Relaxed surfaces of TaC (Fm-3m)

Miller indices refer to the conventional cell with roughly a = 4.5 Å. A slab's termination, or an adsorbate's site, needn't be the most stable one. Unless it was free, the lattice is the bulk crystal's, which may come from another functional.

A (111) slab (12 C and 12 Ta atoms), relaxed in r2SCAN:
24
Lattice="3.155 0 0 0 5.4646 0 0 0 30.3561" pbc="T T F"
Ta 0 5.319 7.733
C 1.577 0.849 8.682
C 0 3.678 8.794
Ta 0 1.834 9.936
Ta 1.577 4.5 10.13
C 0 0.014 11.333
C 1.577 2.717 11.306
Ta 1.577 0.951 12.564
Ta 0 3.645 12.626
C 0 1.821 13.885
C 1.577 4.557 13.892
Ta 0 0.014 15.168
Ta 1.577 2.718 15.188
C 1.577 0.911 16.471
C 0 3.64 16.464
Ta 1.577 4.552 17.73
Ta 0 1.781 17.792
C 1.577 2.718 19.023
C 0 0.016 19.05
Ta 0 3.696 20.226
Ta 1.577 0.899 20.42
C 1.577 4.519 21.562
C 0 1.883 21.674
Ta 1.577 2.878 22.623

A (110) slab (20 C and 20 Ta atoms), relaxed in r2SCAN:
40
Lattice="4.4618 0 0 0 6.3099 0 0 0 30.6748" pbc="T T F"
C 2.231 0 7.482
Ta 0 0 7.711
C 0 1.562 8.986
C 0 4.748 8.986
Ta 2.231 1.507 9.101
Ta 2.231 4.802 9.101
Ta 0 3.155 10.452
C 2.231 0 10.583
C 2.231 3.155 10.589
Ta 0 0 10.723
C 0 1.601 12.185
Ta 2.231 1.581 12.173
C 0 4.709 12.185
Ta 2.231 4.729 12.173
C 2.231 0 13.744
Ta 0 3.155 13.746
C 2.231 3.155 13.748
Ta 0 0 13.815
C 0 1.603 15.337
Ta 2.231 1.558 15.337
C 0 4.707 15.337
Ta 2.231 4.752 15.337
Ta 0 0 16.86
C 2.231 0 16.93
Ta 0 3.155 16.929
C 2.231 3.155 16.927
C 0 1.601 18.49
Ta 2.231 1.581 18.502
C 0 4.709 18.49
Ta 2.231 4.729 18.502
Ta 0 0 19.952
C 2.231 0 20.091
C 2.231 3.155 20.086
Ta 0 3.155 20.223
Ta 2.231 1.507 21.574
Ta 2.231 4.802 21.574
C 0 1.562 21.689
C 0 4.748 21.689
Ta 0 0 22.964
C 2.231 0 23.192
